Relaxed structures from a DFT study of the etch step (*Si)2(*SiH)SiCl + HCl(g) → (*Si)2SiCl2 + *SiH2 (HCl breaking the Si-Si dimer bond) on Si(100)-(2×1), with one H on each dimer atom

They can include metastable forms and reference structures, such as a clean host or a free molecule. Learned potentials proposed many of the starting structures, and made any amorphous part.

A slab (Cl2H24Si56), relaxed in r2SCAN+rVV10 with the first 32 atoms held:
82
Lattice="10.8715 0 0 0 10.8715 0 0 0 25" pbc="T T F"
H 0.806 0.806 6.005
H 6.239 0.804 6
H 1.912 1.912 6.005
H 7.35 1.914 6
H 3.524 3.524 6.005
H 8.957 3.522 6
H 4.63 4.63 6.005
H 10.068 4.632 6
H 0.804 6.239 6
H 6.242 6.242 6.005
H 7.348 7.348 6.005
H 1.914 7.35 6
H 3.522 8.957 6
H 8.959 8.959 6.005
H 4.632 10.068 6
H 10.066 10.066 6.005
Si 0 0 6.928
Si 5.436 0 6.928
Si 2.718 2.718 6.928
Si 8.154 2.718 6.928
Si 0 5.436 6.928
Si 5.436 5.436 6.928
Si 2.718 8.154 6.928
Si 8.154 8.154 6.928
Si 4.077 1.359 8.287
Si 9.513 1.359 8.287
Si 1.359 4.077 8.287
Si 6.795 4.077 8.287
Si 4.077 6.795 8.287
Si 9.513 6.795 8.287
Si 1.359 9.513 8.287
Si 6.795 9.513 8.287
Si 8.131 0.024 9.644
Si 5.462 2.693 9.644
Si 10.847 2.742 9.643
Si 8.174 5.413 9.643
Si 2.696 5.459 9.643
Si 0.023 8.132 9.643
Si 5.412 8.176 9.644
Si 2.741 10.848 9.642
Si 1.357 1.356 10.915
Si 4.081 4.077 10.916
Si 6.793 6.794 10.92
Si 9.512 9.514 10.917
Si 6.796 1.358 11.088
Si 9.507 4.076 11.082
Si 1.361 6.797 11.082
Si 4.078 9.515 11.084
Si 0.001 -0.001 12.235
Si 2.725 2.712 12.225
Si 5.44 5.428 12.24
Si 8.153 8.156 12.231
Si 8.154 2.717 12.491
Si 10.865 5.442 12.474
Si 2.717 8.16 12.484
Si 5.439 10.868 12.489
Si 9.592 1.28 13.729
Si 4.001 1.433 13.726
Si 1.419 3.99 13.7
Si 6.725 4.154 13.741
Si 4.164 6.735 13.722
Si 9.435 6.874 13.72
Si 6.873 9.43 13.73
Si 1.282 9.59 13.73
Si 2.213 0.508 14.949
Si 0.509 2.21 14.948
Si 3.222 4.92 14.883
Si 10.367 8.657 14.948
Si 8.663 10.361 14.948
Si 4.932 3.217 14.952
Si 7.662 5.942 14.957
Si 5.953 7.642 14.964
H 2.593 0.132 16.342
H 0.134 2.606 16.337
H 8.081 5.565 16.334
H 5.559 8.032 16.348
H 10.745 8.275 16.339
H 8.285 10.741 16.341
H 5.262 2.858 16.36
Cl 2.581 5.473 16.815
H 4.578 5.428 17.94
Cl 5.776 5.36 18.42
